Relaxed point defects in CdZn2Mg2S5 (Cm)

Each is one defect in a periodic cell, named by the atoms that it adds and removes. Nearby atoms may have rearranged, and its site needn't be the most stable one. Unless it was free, the lattice is the bulk crystal's, which may come from another functional.

Cd in place of one S atom (Cd9Mg16S39Zn16, charge +2), relaxed in r2SCAN+rVV10:
80
Lattice="-3.4223 9.8832 -6.4122 -3.4223 -9.8832 -6.4122 -13.674 0 -0.008" pbc="T T T"
Cd -11.457 0.017 -12.814
S -14.718 -2.095 -10.369
S -7.893 -2.101 -10.365
S -14.726 2.075 -10.422
S -7.886 2.082 -10.377
S -18.38 0.002 -10.255
S -11.531 -0.015 -10.271
Mg -15.992 3.992 -9.675
Mg -9.149 -4.056 -9.6
Mg -15.945 -4.037 -9.602
Zn -12.524 -2.01 -9.595
Zn -5.709 -1.992 -9.607
Cd -15.906 -0.004 -9.615
Cd -9.09 0.013 -9.591
Zn -12.537 1.989 -9.629
Zn -5.715 2.019 -9.581
Mg -9.148 4.028 -9.643
Cd -15.66 7.721 -7.549
S -9.093 -7.771 -7.295
S -15.984 -7.735 -7.33
S -5.686 -2.125 -7.297
S -12.548 2.147 -7.299
S -5.666 2.123 -7.268
S -9.086 7.773 -7.271
S -12.642 -5.868 -7.186
S -16.069 -4.046 -7.177
S -9.209 -4.047 -7.16
S -12.525 -2.107 -7.23
S -9.202 4.037 -7.19
S -16.059 4.06 -7.206
S -5.79 5.812 -7.197
S -12.609 5.868 -7.191
S -5.798 -5.852 -7.144
S -15.881 0.003 -7.094
S -8.971 0 -7.067
Zn -11.42 -4.02 -6.46
Mg -14.853 -2.08 -6.48
Cd -11.407 0.061 -6.507
Mg -14.82 2.049 -6.452
Mg -11.355 -7.811 -6.447
Mg -4.558 -7.794 -6.38
Zn -14.856 -5.882 -6.433
Zn -8.014 -5.918 -6.401
Zn -4.609 -3.978 -6.398
Mg -7.951 -2.096 -6.417
Cd -4.644 -0.014 -6.406
Mg -7.943 2.094 -6.419
Zn -11.388 3.958 -6.421
Zn -4.601 3.965 -6.357
Zn -8.029 5.897 -6.401
Mg -11.339 7.811 -6.376
Cd -14.723 -9.565 -6.283
Mg -4.868 7.815 -6.294
Zn -14.606 5.474 -6.184
S -14.834 -6.04 -4.098
S -8.004 -6.034 -4.07
S -11.416 -3.879 -4.066
S -4.581 -3.871 -4.068
S -11.413 3.873 -4.091
S -7.987 6.022 -4.064
S -14.8 -2.084 -4.014
S -7.869 -2.11 -3.985
Zn -12.569 -1.927 -3.972
S -14.731 2.113 -4.023
S -7.883 2.108 -3.988
S -4.573 3.86 -4.048
S -14.826 5.992 -4.006
S -11.503 0.047 -3.905
S -4.723 -0.013 -3.876
Cd -9.022 -0.005 -3.27
Mg -2.32 -4.08 -3.239
Mg -9.108 -4.041 -3.249
Zn -5.683 -2.018 -3.187
Cd -2.289 0.054 -3.25
Zn -12.559 2.037 -3.247
Zn -5.7 1.99 -3.208
Mg -9.138 4.036 -3.228
Mg -2.323 4.001 -3.157
S -8.997 -0.027 -0.716
S -2.16 0.024 -0.712

Cd in place of one S atom (Cd9Mg16S39Zn16, charge +4), relaxed in r2SCAN+rVV10:
80
Lattice="-3.4223 9.8832 -6.4122 -3.4223 -9.8832 -6.4122 -13.674 0 -0.008" pbc="T T T"
Cd -11.434 0.04 -12.739
S -14.748 2.062 -10.462
S -14.716 -2.098 -10.309
S -7.914 -2.102 -10.314
S -7.846 2.049 -10.332
S -18.362 -0.026 -10.223
S -11.507 -0.045 -10.181
Mg -15.978 -4.038 -9.592
Zn -5.725 -2.014 -9.596
Cd -15.904 0.003 -9.564
Zn -12.581 1.93 -9.642
Zn -5.675 2.006 -9.557
Mg -16.001 3.981 -9.649
Mg -9.086 4.005 -9.648
Mg -9.127 -4.079 -9.545
Zn -12.531 -2.005 -9.548
Cd -9.059 0.016 -9.504
S -9.112 -7.813 -7.304
S -15.992 -7.718 -7.311
S -5.704 -2.13 -7.284
S -5.635 2.122 -7.26
S -12.618 2.17 -7.302
S -12.694 5.984 -7.287
S -12.668 -5.864 -7.15
S -16.118 -4.066 -7.179
S -16.079 4.073 -7.202
S -9.243 4.098 -7.202
S -5.839 5.785 -7.172
S -9.082 7.801 -7.213
S -5.786 -5.875 -7.141
S -9.196 -4.065 -7.099
S -12.564 -2.103 -7.072
S -15.899 0.019 -7.068
S -8.969 0.043 -6.941
Mg -11.363 -7.813 -6.484
Zn -7.993 -5.979 -6.453
Zn -11.396 -4.057 -6.462
Mg -14.98 -2.09 -6.454
Cd -11.423 0.116 -6.548
Mg -7.907 2.191 -6.481
Zn -14.891 -5.855 -6.392
Zn -4.649 -3.988 -6.378
Mg -7.95 -2.099 -6.397
Cd -4.661 -0.026 -6.393
Mg -14.885 2.065 -6.4
Zn -11.338 3.818 -6.372
Mg -4.563 -7.809 -6.335
Zn -4.609 3.972 -6.334
Zn -8.044 5.917 -6.341
Mg -11.303 7.832 -6.301
Cd -14.632 -9.361 -6.157
Zn -14.622 5.437 -6.195
Mg -5.084 7.796 -6.193
Zn -12.658 -1.974 -4.427
S -7.897 -6.224 -4.127
S -14.836 -6.032 -4.075
S -4.618 -3.849 -4.051
S -11.432 3.857 -4.079
S -11.361 -3.868 -3.996
S -14.838 -2.096 -4.002
S -14.717 2.075 -3.988
S -7.767 2.337 -4.044
S -4.51 3.888 -4.031
S -14.822 6.014 -4.048
S -7.974 6.057 -3.998
S -7.947 -2.124 -3.911
S -4.754 -0.024 -3.866
S -11.487 -0.056 -3.81
Cd -8.857 0.24 -3.649
Mg -8.984 -4.294 -3.395
Mg -2.345 -4.082 -3.216
Cd -2.314 0.036 -3.219
Zn -12.565 2.01 -3.206
Zn -5.6 2.017 -3.205
Mg -9.173 4.114 -3.185
Zn -5.685 -2.01 -3.117
Mg -2.264 4.007 -3.146
Cd -10.335 -1.933 -2.294
S -9.058 -0.082 -0.857
S -2.159 0.018 -0.685

Cd in place of one S atom (Cd9Mg16S39Zn16, charge -2), loosely relaxed in r2SCAN+rVV10:
80
Lattice="-3.4223 9.8832 -6.4122 -3.4223 -9.8832 -6.4122 -13.674 0 -0.008" pbc="T T T"
Cd -18.184 -0.092 -12.761
S -14.661 -2.233 -10.481
S -7.897 2.026 -10.467
S -7.92 -2.01 -10.415
S -11.538 0.009 -10.36
S -18.307 0.014 -10.259
S -14.835 1.864 -10.285
Mg -15.994 -4.104 -9.702
Zn -12.477 -2.035 -9.719
Mg -9.126 3.987 -9.706
Mg -9.104 -3.991 -9.639
Zn -5.737 -1.9 -9.576
Zn -12.621 1.973 -9.625
Zn -5.714 1.98 -9.614
Mg -15.952 3.898 -9.597
Cd -9.152 0.032 -9.443
Cd -15.945 -0.426 -9.119
S -12.237 -2.29 -7.418
S -5.713 -2.044 -7.252
S -5.776 2.169 -7.289
S -12.418 2.34 -7.336
S -15.965 7.786 -7.333
S -9.062 7.754 -7.255
S -15.844 -7.859 -7.193
S -9.132 -7.746 -7.216
S -16.083 -4.191 -7.245
S -9.107 -4.046 -7.186
S -9.123 4.063 -7.25
S -12.64 5.897 -7.161
S -5.71 5.891 -7.194
S -12.589 -5.925 -7.127
S -5.783 -5.821 -7.067
S -16.034 4.039 -7.136
S -9.223 0.012 -6.967
Mg -14.513 -2.453 -6.691
Mg -4.524 -7.861 -6.527
Cd -15.511 0.073 -6.541
Zn -7.925 5.89 -6.457
Mg -11.347 7.828 -6.459
Mg -4.562 7.916 -6.451
Zn -14.82 -5.973 -6.362
Zn -7.995 -5.905 -6.359
Zn -11.29 -4.103 -6.383
Zn -4.614 -3.891 -6.386
Mg -8.003 -1.975 -6.428
Cd -4.464 0.14 -6.416
Mg -8.041 2.012 -6.432
Zn -4.599 3.963 -6.396
Zn -11.282 4.094 -6.426
Zn -14.885 5.957 -6.426
Mg -11.39 -7.905 -6.299
Cd -12.734 0.006 -6.284
Mg -14.483 2.518 -6.034
S -14.741 -2.151 -4.199
S -4.579 -3.858 -4.054
S -11.32 3.852 -4.081
S -7.921 5.971 -4.127
S -14.861 6.125 -4.082
S -14.828 -6.019 -4.034
S -8.025 -6.037 -4.042
S -11.443 -3.944 -4.047
S -7.923 -2.145 -3.985
S -7.92 2.12 -3.993
S -4.577 3.87 -4.042
S -11.593 -0.02 -3.94
S -4.89 0.01 -3.788
Cd -2.297 0.214 -3.729
S -14.571 2.446 -3.629
Cd -9.127 -0.009 -3.365
Zn -12.601 -2.013 -3.267
Mg -9.169 -4.058 -3.195
Mg -2.288 -4.003 -3.235
Zn -5.746 -2.016 -3.163
Mg -9.089 4.058 -3.172
Zn -12.377 1.992 -3.096
Zn -5.765 2.023 -3.137
Mg -2.363 4.233 -3.08
S -2.146 0.016 -0.988
S -8.974 -0.023 -0.794
Cd -4.497 0.02 -0.091

Cd in place of one S atom (Cd9Mg16S39Zn16, charge -4), relaxed in r2SCAN+rVV10:
80
Lattice="-3.4223 9.8832 -6.4122 -3.4223 -9.8832 -6.4122 -13.674 0 -0.008" pbc="T T T"
Cd -18.727 -0.067 -12.632
S -7.805 -2.09 -10.545
S -14.697 -2.155 -10.397
S -7.892 2.117 -10.423
S -11.524 0.045 -10.349
S -14.655 2.332 -10.33
S -18.265 -3.964 -10.243
Cd -15.856 0.113 -10.07
S -18.385 0.072 -10.005
Cd -9.032 -0.047 -9.751
Mg -15.937 -4.105 -9.675
Mg -9.085 -3.963 -9.72
Zn -12.496 -2.002 -9.713
Zn -5.693 -1.994 -9.57
Zn -12.476 2.098 -9.632
Mg -9.174 4.033 -9.628
Zn -5.723 2.083 -9.533
Mg -15.961 4.238 -9.51
Cd -15.171 7.604 -7.664
S -12.448 -2.131 -7.405
S -15.775 0.03 -7.381
S -9.048 -7.725 -7.294
S -15.927 -7.604 -7.314
S -12.609 -5.825 -7.258
S -9.132 -4.011 -7.274
S -12.428 2.085 -7.321
S -9.167 7.739 -7.307
S -16.033 -4.023 -7.236
S -5.671 -2.116 -7.216
S -8.932 -0.034 -7.212
S -5.728 2.142 -7.195
S -9.029 3.961 -7.176
S -5.669 5.955 -7.187
S -5.779 -5.881 -7.093
S -16.08 3.783 -7.101
S -12.506 5.637 -7.042
Mg -14.778 -2.028 -6.734
Mg -3.973 7.9 -6.702
Mg -4.486 -7.867 -6.454
Zn -11.358 -4.016 -6.507
Cd -11.35 -0.032 -6.509
Cd -4.466 0.029 -6.515
Zn -7.911 5.932 -6.487
Mg -11.547 7.796 -6.458
Mg -11.289 -7.66 -6.355
Zn -7.997 -5.862 -6.355
Zn -14.797 -5.836 -6.406
Zn -4.55 -3.983 -6.403
Mg -7.947 -2.076 -6.369
Mg -14.695 1.949 -6.426
Zn -11.236 3.893 -6.42
Zn -4.605 4.014 -6.395
Mg -7.951 1.971 -6.25
Zn -15.036 5.728 -6.166
S -15.119 -2.023 -4.372
S -11.499 -3.803 -4.26
S -4.578 -3.894 -4.05
S -11.785 0.053 -4.1
S -11.337 3.833 -4.08
S -7.954 5.992 -4.132
S -14.804 -5.972 -4.046
S -8.039 -5.852 -4.024
S -7.893 -2.065 -3.986
S -14.753 2.114 -3.988
S -4.622 3.855 -4.044
S -4.722 0.033 -3.931
S -8.026 1.866 -3.856
Mg -9.057 3.941 -3.277
Mg -2.275 -3.972 -3.222
Zn -5.726 -1.987 -3.249
Zn -13.111 -1.854 -3.248
Cd -2.285 0.035 -3.195
Zn -12.515 2.015 -3.212
Zn -5.835 1.99 -3.24
Mg -2.367 3.966 -3.121
Mg -9.359 -3.813 -3.036
Cd -9.848 -0.842 -2.53
S -2.171 -0.05 -0.68
Cd -4.626 -0.031 -0.08
S -8.977 0.174 -0.143

Cd in place of one S atom (Cd9Mg16S39Zn16, charge +3, atomic moments summing to 0.5 μB), relaxed in r2SCAN+rVV10:
80
Lattice="-3.4223 9.8832 -6.4122 -3.4223 -9.8832 -6.4122 -13.674 0 -0.008" pbc="T T T"
Cd -11.426 0.035 -12.773
S -7.891 -2.109 -10.355
S -14.727 2.078 -10.432
S -7.862 2.07 -10.369
S -14.703 -2.096 -10.325
S -18.377 -0.007 -10.232
S -11.511 -0.018 -10.221
Mg -15.984 4.001 -9.656
Mg -9.134 -4.066 -9.575
Mg -15.961 -4.043 -9.608
Zn -12.514 -1.994 -9.551
Zn -5.707 -2.005 -9.597
Cd -15.907 0.007 -9.604
Cd -9.06 0.011 -9.564
Zn -12.547 1.976 -9.624
Zn -5.694 2.027 -9.574
Mg -9.111 4.011 -9.637
S -9.106 -7.792 -7.287
S -15.968 -7.737 -7.332
S -5.67 -2.133 -7.291
S -5.654 2.122 -7.266
S -12.568 2.164 -7.289
S -9.044 7.787 -7.251
S -12.639 -5.855 -7.151
S -5.795 -5.868 -7.158
S -16.089 -4.075 -7.189
S -16.067 4.089 -7.201
S -9.213 4.06 -7.185
S -5.807 5.793 -7.187
S -12.617 5.927 -7.236
S -9.189 -4.048 -7.131
S -12.544 -2.093 -7.117
S -15.887 0.03 -7.095
S -8.954 0.011 -7.026
Mg -11.371 -7.822 -6.452
Zn -11.384 -4.028 -6.453
Mg -14.943 -2.082 -6.492
Cd -11.382 0.108 -6.516
Mg -4.545 -7.793 -6.374
Zn -14.863 -5.882 -6.409
Zn -8 -5.944 -6.42
Zn -4.621 -4 -6.391
Mg -7.923 -2.096 -6.41
Cd -4.645 -0.015 -6.399
Mg -14.844 2.078 -6.433
Mg -7.925 2.126 -6.431
Zn -11.371 3.927 -6.402
Zn -8.022 5.9 -6.367
Zn -4.603 3.962 -6.346
Mg -11.269 7.813 -6.33
Mg -4.958 7.796 -6.262
Cd -14.768 -9.568 -6.237
Zn -14.648 5.544 -6.23
Zn -12.644 -1.943 -4.322
S -7.948 -6.11 -4.09
S -14.818 -6.033 -4.086
S -4.581 -3.88 -4.066
S -11.41 3.867 -4.088
S -11.371 -3.84 -3.991
S -14.844 -2.089 -4.034
S -7.847 -2.124 -3.972
S -14.72 2.1 -4.012
S -7.838 2.184 -3.997
S -4.549 3.867 -4.039
S -14.821 6.013 -4.045
S -7.98 6.04 -4.021
S -4.721 -0.014 -3.872
S -11.482 -0.025 -3.83
Cd -8.908 0.059 -3.385
Mg -9.009 -4.126 -3.318
Mg -2.322 -4.088 -3.23
Zn -5.65 -2.023 -3.17
Cd -2.291 0.055 -3.237
Zn -12.557 2.024 -3.243
Zn -5.654 1.997 -3.198
Mg -2.294 4.012 -3.17
Mg -9.144 4.064 -3.197
Cd -11.06 -1.974 -1.758
S -9.03 -0.086 -0.77
S -2.138 0.02 -0.702

Cd in place of one S atom (Cd9Mg16S39Zn16, charge -1, atomic moments summing to 0.4 μB), loosely relaxed in r2SCAN+rVV10:
80
Lattice="-3.4223 9.8832 -6.4122 -3.4223 -9.8832 -6.4122 -13.674 0 -0.008" pbc="T T T"
S -14.742 -2.092 -10.397
S -7.958 -2.041 -10.395
S -7.938 2.048 -10.424
S -18.425 0.006 -10.309
S -11.549 0.003 -10.324
S -14.837 1.881 -10.276
Mg -15.976 -4.046 -9.675
Zn -12.531 -2.016 -9.687
Zn -12.605 1.984 -9.651
Mg -9.165 4.009 -9.683
Mg -9.155 -4.014 -9.643
Zn -5.771 -1.966 -9.611
Zn -5.749 2.011 -9.626
Mg -15.952 3.928 -9.609
Cd -9.154 0.019 -9.432
Cd -16.12 -0.249 -9.165
S -12.263 -2.286 -7.391
S -12.334 2.313 -7.361
S -9.127 -7.779 -7.273
S -5.734 -2.088 -7.286
S -5.749 2.144 -7.303
S -15.961 7.79 -7.313
S -9.076 7.78 -7.288
S -15.888 -7.828 -7.215
S -16.07 -4.148 -7.219
S -9.12 -4.055 -7.194
S -16.03 4.055 -7.153
S -9.098 4.073 -7.23
S -5.717 5.874 -7.181
S -12.589 -5.927 -7.133
S -5.772 -5.839 -7.1
S -12.618 5.899 -7.148
S -9.239 0.009 -6.956
Cd -4.41 0.054 -6.662
Mg -4.532 -7.844 -6.455
Mg -14.467 -2.512 -6.521
Cd -15.399 0.106 -6.541
Zn -7.932 5.928 -6.453
Zn -14.818 -5.972 -6.38
Zn -7.998 -5.926 -6.413
Zn -11.288 -4.107 -6.386
Zn -4.618 -3.915 -6.393
Mg -8.02 -1.982 -6.434
Mg -8.023 1.998 -6.44
Zn -4.599 3.949 -6.398
Zn -11.252 4.101 -6.423
Zn -14.869 5.968 -6.425
Mg -11.349 7.848 -6.41
Mg -4.55 7.865 -6.414
Cd -14.775 9.827 -6.398
Mg -11.381 -7.903 -6.313
Cd -12.613 0.009 -6.258
Mg -14.378 2.622 -6.127
S -8.043 -6.023 -4.085
S -4.581 -3.866 -4.063
S -14.752 -2.129 -4.094
S -11.363 3.869 -4.075
S -4.58 3.875 -4.056
S -7.988 5.993 -4.12
S -14.849 6.072 -4.081
S -14.824 -6.015 -4.049
S -11.427 -3.926 -4.049
S -7.886 -2.123 -3.992
S -4.75 0.001 -3.975
S -7.882 2.108 -4
S -11.584 -0.014 -3.895
S -14.649 2.302 -3.745
Cd -9.105 -0.005 -3.359
Cd -2.268 0.094 -3.431
Mg -9.143 -4.032 -3.195
Mg -2.31 -4.036 -3.211
Zn -12.565 -2.02 -3.231
Zn -5.693 -1.977 -3.212
Zn -5.699 1.979 -3.208
Mg -9.1 4.03 -3.185
Zn -12.436 2 -3.113
Mg -2.356 4.165 -3.112
S -8.98 -0.019 -0.787
S -2.153 0.004 -0.842
Cd -4.544 0.013 -0.031

Cd in place of one S atom (Cd9Mg16S39Zn16, charge -3, atomic moments summing to 0.3 μB), loosely relaxed in r2SCAN+rVV10:
80
Lattice="-3.4223 9.8832 -6.4122 -3.4223 -9.8832 -6.4122 -13.674 0 -0.008" pbc="T T T"
Cd -18.18 0.004 -12.79
S -14.707 -2.106 -10.468
S -14.71 2.101 -10.463
S -7.903 -2.023 -10.439
S -7.901 2.02 -10.433
S -18.343 -0.001 -10.302
S -11.538 0 -10.342
Mg -9.099 -3.993 -9.666
Mg -9.099 3.99 -9.663
Mg -15.961 -3.984 -9.627
Zn -12.554 -2 -9.628
Zn -5.718 -1.931 -9.583
Zn -5.713 1.929 -9.578
Zn -12.554 2.002 -9.632
Mg -15.96 3.985 -9.63
Cd -9.145 -0.003 -9.445
Cd -15.88 -0.009 -9.33
S -15.901 -7.821 -7.252
S -12.396 -2.324 -7.343
S -5.749 -2.11 -7.261
S -5.741 2.098 -7.258
S -12.375 2.325 -7.346
S -15.898 7.826 -7.255
S -9.072 -7.743 -7.234
S -12.616 -5.911 -7.157
S -16.068 -4.168 -7.181
S -9.123 -4.054 -7.21
S -9.114 4.055 -7.207
S -16.065 4.171 -7.182
S -12.615 5.907 -7.158
S -9.069 7.741 -7.233
S -5.75 -5.853 -7.096
S -5.744 5.847 -7.094
S -9.208 -0.001 -6.966
Cd -15.564 0.02 -6.778
Mg -4.549 -7.911 -6.49
Mg -4.548 7.909 -6.497
Mg -11.349 -7.851 -6.437
Zn -14.837 -5.981 -6.37
Zn -7.963 -5.888 -6.385
Zn -11.308 -4.083 -6.411
Zn -4.6 -3.924 -6.381
Mg -8.021 -1.999 -6.426
Cd -4.46 -0.014 -6.351
Mg -8.015 1.996 -6.427
Zn -4.593 3.911 -6.379
Zn -11.296 4.087 -6.403
Zn -7.957 5.89 -6.382
Zn -14.839 5.986 -6.372
Mg -11.349 7.849 -6.441
Mg -14.624 -2.425 -6.304
Mg -14.596 2.452 -6.303
Cd -12.854 0.003 -6.245
S -7.957 -6.015 -4.063
S -11.373 -3.916 -4.068
S -11.368 3.921 -4.062
S -7.957 6.016 -4.061
S -14.836 -6.086 -4.036
S -4.567 -3.864 -4.034
S -7.929 -2.148 -3.985
Cd -2.285 0.006 -4.026
S -7.925 2.146 -3.986
S -4.563 3.861 -4.032
S -14.837 6.087 -4.038
S -11.593 0.002 -3.937
S -14.64 -2.328 -3.845
S -14.63 2.334 -3.845
S -4.924 -0.003 -3.733
Cd -9.13 0 -3.389
Mg -9.133 -4.078 -3.188
Zn -12.471 -2.021 -3.171
Zn -12.465 2.026 -3.167
Mg -9.127 4.076 -3.185
Mg -2.315 -4.134 -3.115
Zn -5.761 -2.028 -3.141
Zn -5.757 2.024 -3.142
Mg -2.311 4.134 -3.116
S -2.143 0 -1.007
S -8.962 -0.001 -0.815
Cd -4.465 0 -0.083

Zn in place of one S atom (Cd8Mg16S39Zn17, charge +2), relaxed in r2SCAN+rVV10:
80
Lattice="-3.4223 9.8832 -6.4122 -3.4223 -9.8832 -6.4122 -13.674 0 -0.008" pbc="T T T"
S -14.711 -2.09 -10.392
S -7.88 -2.101 -10.394
S -14.725 2.073 -10.434
S -7.866 2.08 -10.383
S -18.368 0.002 -10.273
S -11.517 -0.014 -10.283
Zn -12.533 1.984 -9.653
Mg -15.972 4.007 -9.685
Mg -9.121 4.029 -9.657
Mg -9.138 -4.051 -9.606
Mg -15.938 -4.016 -9.593
Zn -12.52 -2.007 -9.608
Zn -5.704 -1.983 -9.612
Cd -15.899 -0.007 -9.614
Cd -9.078 0.012 -9.597
Zn -5.692 2.022 -9.588
Zn -14.661 7.756 -7.619
S -9.101 -7.775 -7.296
S -15.971 -7.723 -7.335
S -12.518 -2.11 -7.266
S -5.682 -2.12 -7.303
S -5.666 2.113 -7.273
S -12.549 2.156 -7.318
S -9.054 7.781 -7.288
S -12.625 -5.859 -7.187
S -5.788 -5.842 -7.152
S -16.04 -4.024 -7.162
S -9.197 -4.042 -7.164
S -16.067 4.046 -7.217
S -9.209 4.049 -7.202
S -5.787 5.804 -7.196
S -12.651 5.916 -7.224
S -15.856 -0.019 -7.089
S -8.985 0.003 -7.071
Mg -11.375 -7.825 -6.458
Zn -11.413 -3.991 -6.46
Cd -11.434 0.04 -6.508
Mg -14.819 2.047 -6.455
Cd -8.009 -9.854 -6.409
Mg -4.544 -7.779 -6.387
Zn -14.837 -5.881 -6.432
Zn -8.008 -5.92 -6.415
Zn -4.589 -3.967 -6.409
Mg -14.797 -2.078 -6.407
Mg -7.946 -2.086 -6.422
Cd -4.622 -0.016 -6.413
Mg -7.948 2.095 -6.433
Zn -11.383 3.937 -6.421
Zn -4.603 3.954 -6.362
Zn -8.02 5.898 -6.403
Mg -11.294 7.823 -6.39
Cd -14.846 -9.656 -6.323
Mg -4.855 7.806 -6.321
Zn -14.691 5.504 -6.198
S -7.973 -6.053 -4.084
S -14.819 -6.034 -4.1
S -11.39 -3.869 -4.073
S -4.558 -3.865 -4.076
S -11.415 3.893 -4.099
S -4.56 3.865 -4.053
S -7.977 6.023 -4.072
S -7.857 -2.103 -3.986
S -14.722 2.116 -4.028
S -7.867 2.128 -4
S -14.818 6.004 -4.014
S -14.728 -2.082 -3.941
S -4.701 -0.002 -3.882
S -11.489 0.064 -3.928
Zn -12.51 -1.93 -3.592
Mg -9.08 -4.066 -3.302
Cd -9.012 0.02 -3.306
Cd -2.266 0.048 -3.251
Zn -12.546 2.038 -3.252
Mg -2.295 -4.068 -3.236
Zn -5.661 -2.009 -3.205
Zn -5.685 1.997 -3.21
Mg -9.135 4.045 -3.229
Mg -2.309 4.005 -3.164
S -9.034 -0.056 -0.736
S -2.129 0.026 -0.71

Zn in place of one S atom (Cd8Mg16S39Zn17, charge +4), relaxed in r2SCAN+rVV10:
80
Lattice="-3.4223 9.8832 -6.4122 -3.4223 -9.8832 -6.4122 -13.674 0 -0.008" pbc="T T T"
Cd -11.485 0.038 -12.758
S -14.762 2.017 -10.44
S -14.732 -2.155 -10.312
S -7.893 -2.116 -10.315
S -7.877 2.072 -10.274
S -18.363 -0.048 -10.202
S -11.549 -0.031 -10.197
Mg -16.034 3.925 -9.654
Mg -9.165 4.041 -9.681
Mg -15.988 -4.079 -9.579
Mg -9.121 -4.099 -9.573
Zn -12.546 -2.03 -9.557
Zn -5.696 -2.044 -9.575
Cd -9.096 -0.006 -9.625
Zn -12.591 1.966 -9.643
Zn -5.669 1.984 -9.56
Cd -15.896 -0.052 -9.537
S -13.006 6.437 -7.456
S -9.075 -7.769 -7.305
S -5.714 -2.143 -7.262
S -12.612 2.15 -7.279
S -5.565 2.095 -7.267
S -15.994 -7.771 -7.235
S -12.694 -5.886 -7.207
S -16.106 -4.064 -7.161
S -12.579 -2.157 -7.184
S -16.058 4.062 -7.201
S -9.263 4.12 -7.226
S -5.844 5.757 -7.169
S -9.115 7.79 -7.218
S -5.776 -5.883 -7.108
S -9.22 -4.064 -7.139
S -15.852 -0.001 -7.034
S -9.008 0.068 -6.977
Cd -11.519 -0.002 -6.612
Mg -7.84 2.258 -6.588
Mg -11.314 -7.728 -6.466
Zn -11.441 -4.079 -6.492
Zn -14.889 -5.874 -6.395
Zn -7.989 -5.932 -6.422
Zn -4.632 -3.995 -6.368
Mg -14.913 -2.11 -6.407
Mg -7.974 -2.126 -6.436
Cd -4.616 -0.061 -6.387
Mg -14.879 2.07 -6.351
Mg -4.571 -7.826 -6.29
Zn -11.192 3.555 -6.25
Zn -4.573 3.961 -6.332
Zn -14.728 5.595 -6.255
Zn -8.047 5.927 -6.344
Mg -11.335 7.881 -6.28
Mg -5.079 7.771 -6.2
Cd -14.54 -9.385 -6.127
Cd -8.92 0.278 -4.295
S -7.999 -6.108 -4.083
S -14.87 -6.047 -4.078
S -11.454 -4.011 -4.149
S -7.737 2.36 -4.127
S -4.639 -3.833 -4.043
Zn -12.612 -2.103 -3.982
S -11.428 3.779 -4.023
S -4.487 3.864 -4.032
S -14.831 5.976 -4.046
S -7.966 6.051 -4.026
S -14.825 -2.104 -3.948
S -7.985 -2.063 -3.909
S -4.749 -0.025 -3.863
S -14.67 2.028 -3.941
S -11.406 -0.189 -3.635
Mg -9.17 -4.172 -3.378
Mg -2.366 -4.095 -3.212
Cd -2.324 0.024 -3.176
Zn -5.614 2.006 -3.206
Mg -9.147 4.092 -3.209
Zn -5.705 -1.99 -3.118
Zn -12.531 1.921 -3.109
Mg -2.246 3.964 -3.122
Zn -9.834 -1.446 -2.257
S -8.929 0.047 -0.772
S -2.185 0.007 -0.639

Zn in place of one S atom (Cd8Mg16S39Zn17, charge -2), relaxed in r2SCAN+rVV10:
80
Lattice="-3.4223 9.8832 -6.4122 -3.4223 -9.8832 -6.4122 -13.674 0 -0.008" pbc="T T T"
Cd -18.872 -0.083 -12.759
S -14.732 2.12 -10.456
S -14.724 -2.079 -10.434
S -7.858 2.116 -10.409
S -7.852 -2.084 -10.293
S -11.532 0.029 -10.324
S -18.343 0.028 -10.129
Mg -9.119 -4.035 -9.69
Zn -12.531 -1.996 -9.686
Cd -9.068 0.025 -9.691
Zn -12.553 2.046 -9.687
Mg -15.958 -4.023 -9.633
Cd -15.892 0.035 -9.645
Zn -5.672 2.019 -9.563
Mg -9.127 4.045 -9.647
Mg -15.95 4.086 -9.623
Zn -5.655 -1.994 -9.51
Zn -15.504 7.596 -7.558
S -12.471 -2.137 -7.367
S -12.524 2.173 -7.362
S -9.129 -7.789 -7.279
S -15.937 -7.602 -7.345
S -12.635 -5.883 -7.287
S -9.133 -4.052 -7.256
S -9.17 7.768 -7.28
S -16.026 -3.984 -7.179
S -5.665 -2.118 -7.166
S -8.961 -0.006 -7.152
S -5.759 2.12 -7.232
S -16.122 3.744 -7.201
S -9.198 4.062 -7.193
S -12.793 5.877 -7.164
S -5.79 -5.895 -7.078
S -15.797 -0.053 -7.097
S -5.673 5.951 -7.127
Zn -11.364 -4.064 -6.583
Cd -11.415 0.043 -6.619
Mg -11.454 -7.876 -6.478
Zn -11.473 4.096 -6.497
Zn -7.938 5.942 -6.481
Mg -11.51 7.819 -6.47
Mg -4.491 -7.871 -6.44
Zn -8.027 -5.924 -6.391
Zn -14.817 -5.838 -6.41
Zn -4.556 -4.001 -6.373
Mg -14.727 -2.092 -6.44
Mg -7.968 -2.082 -6.402
Cd -4.559 0.04 -6.419
Mg -14.742 1.982 -6.376
Mg -8.021 2.077 -6.388
Zn -4.624 3.971 -6.419
Mg -4.075 7.838 -6.29
Zn -15.496 5.783 -6.14
S -11.378 -3.95 -4.313
S -11.413 3.912 -4.15
S -14.816 -5.992 -4.062
S -7.996 -5.954 -4.057
S -11.519 0.134 -4.128
S -4.565 3.842 -4.058
S -7.976 6.015 -4.125
S -4.528 -3.847 -4.022
S -14.643 -2.091 -4.041
S -7.916 -2.066 -3.963
S -7.904 2.037 -3.964
S -14.73 2.062 -3.95
S -4.652 -0.001 -3.855
S -14.854 5.933 -3.859
Zn -12.346 -1.951 -3.374
Mg -9.143 4.019 -3.309
Mg -9.23 -3.983 -3.181
Mg -2.22 -3.977 -3.173
Zn -5.709 -1.987 -3.203
Cd -2.181 -0.076 -3.161
Zn -12.501 2.038 -3.236
Zn -5.704 1.986 -3.207
Cd -9.214 -0.023 -3.112
Mg -2.316 3.959 -3.098
S -2.116 -0.102 -0.623
S -9.23 -0.005 -0.607
Cd -4.569 -0.029 -0.056
